Relaxed surfaces of LiTeIn4P3S (Imm2)

Miller indices refer to the conventional cell with roughly a = 4.2 Å, b = 4.2 Å, c = 30.0 Å. A slab's termination, or an adsorbate's site, needn't be the most stable one. Unless it was free, the lattice is the bulk crystal's, which may come from another functional.

A (010) slab (20 In, 5 Li, 15 P, 5 S and 5 Te atoms), relaxed in r2SCAN+rVV10:
50
Lattice="4.2123 0 0 0 29.8247 0 0 0 22.6472" pbc="T T F"
Te 2.106 13.11 6.638
P 2.106 7.044 6.914
P 2.106 24.844 6.937
P 2.106 18.988 6.988
Li 0 0.348 7.14
S 2.106 1.341 7.14
In 0 5.773 7.595
In 0 11.691 7.645
In 0 23.667 7.566
In 0 17.846 7.688
Te 0 28.01 9.041
In 2.106 8.287 9.113
Li 2.106 14.788 9.08
In 2.106 26.231 9.132
In 2.106 2.471 9.227
P 0 9.81 9.236
In 2.106 20.363 9.193
P 0 3.972 9.31
S 0 15.927 9.284
P 0 21.777 9.273
S 2.106 1.101 11.324
In 0 5.484 11.324
P 2.106 7.015 11.324
In 0 11.249 11.324
Te 2.106 13.07 11.324
In 0 17.425 11.324
P 2.106 18.858 11.324
In 0 23.351 11.324
P 2.106 24.807 11.324
Li 0 29.638 11.324
P 0 3.972 13.337
In 2.106 2.471 13.42
P 0 9.81 13.411
S 0 15.927 13.363
P 0 21.777 13.374
In 2.106 8.287 13.535
In 2.106 20.363 13.454
In 2.106 26.231 13.515
Li 2.106 14.788 13.567
Te 0 28.01 13.606
In 0 11.691 15.002
In 0 17.846 14.959
In 0 5.773 15.052
In 0 23.667 15.081
Li 0 0.348 15.507
S 2.106 1.341 15.507
P 2.106 7.044 15.733
P 2.106 18.988 15.659
P 2.106 24.844 15.71
Te 2.106 13.11 16.009

A (001) slab (4 In, 1 Li, 3 P, 1 S and 1 Te atoms), relaxed in r2SCAN+rVV10 with the first 4 atoms held:
10
Lattice="4.1536 0 0 0 4.2123 0 0 0 27.5126" pbc="T T F"
P 2.077 0 11.235
In 0 0 12.716
P 0 2.106 14.157
In 2.077 2.106 15.642
Li 0 0 7.457
S 0 2.106 8.282
In 2.077 2.106 9.819
P 2.077 0 17.054
In 0 0 18.582
Te 0 2.106 20.35

A (011) slab (12 In, 3 Li, 9 P, 3 S and 3 Te atoms), relaxed in r2SCAN+rVV10 with the first 10 atoms held:
30
Lattice="4.2123 0 0 -2.1062 15.0563 0 0 0 25.9923" pbc="T T F"
Li 2.106 14.476 11.284
S 2.106 0.618 11.451
In 0 4.914 12.049
P 2.106 6.34 12.248
In 0 10.711 12.856
Te 2.106 12.467 13.101
In 2.106 1.745 13.705
P 0 3.159 13.902
In 2.106 7.525 14.509
P 0 8.953 14.708
Li 0 0.597 7.005
S 2.106 1.245 7.394
P 2.106 7.088 7.902
In 0 5.771 8.387
Te 2.106 13.084 8.534
In 0 11.514 9.242
In 2.106 2.288 9.552
P 0 3.709 9.813
In 2.106 8.001 10.289
P 0 9.462 10.611
S 0 15.024 15.465
Li 2.106 13.762 15.573
In 0 4.293 16.227
P 2.106 5.724 16.328
In 0 10.132 17.079
In 2.106 1.58 17.347
Te 2.106 11.866 17.535
P 0 2.64 18.203
In 2.106 7.367 18.264
P 0 8.452 19.045

A (1 1 10) slab (20 In, 5 Li, 15 P, 5 S and 5 Te atoms), relaxed in r2SCAN+rVV10 with the first 10 atoms held:
50
Lattice="5.9157 0 0 -0.2075 21.0015 0 0 0 23.1133" pbc="T T F"
P 4.333 1.652 11.374
In 5.791 3.749 11.37
In 5.667 16.429 11.448
P 4.167 18.493 11.413
In 5.625 20.588 11.408
S 4.25 10.225 11.545
In 5.708 12.28 11.5
P 4.209 14.335 11.455
Te 4.292 6.049 11.568
Li 5.75 8.325 11.743
Te 4.1 10.327 6.842
P 4.166 1.674 7.024
P 4.094 5.821 6.967
P 3.958 18.524 7.041
S 4.139 14.358 7.399
In 5.196 8.009 7.584
Li 5.609 12.393 7.634
In 5.38 3.798 7.662
In 5.209 20.619 7.686
In 5.208 16.521 7.791
In 2.863 1.682 9.227
In 2.813 5.874 9.185
P 1.377 3.752 9.308
In 2.692 18.506 9.284
P 1.205 20.575 9.332
Te 1.331 8.206 9.427
Li 2.959 10.423 9.372
In 2.678 14.27 9.414
P 1.245 16.395 9.368
S 1.264 12.235 9.455
In 2.932 1.69 13.523
P 1.312 12.273 13.544
P 1.273 16.409 13.506
P 1.25 20.58 13.458
S 1.414 8.157 13.584
In 2.784 14.345 13.612
In 2.739 18.501 13.561
Te 1.34 3.916 13.737
In 2.832 10.221 13.656
Li 2.863 6.205 13.974
In 5.443 8.219 15.183
In 5.336 12.299 15.199
In 5.288 16.383 15.154
In 5.356 20.422 15.182
Li 5.353 4.11 15.641
S 4.385 6.205 15.795
P 4.046 14.341 15.848
P 4.009 18.43 15.8
P 4.127 10.231 15.862
Te 4.157 1.607 16.05
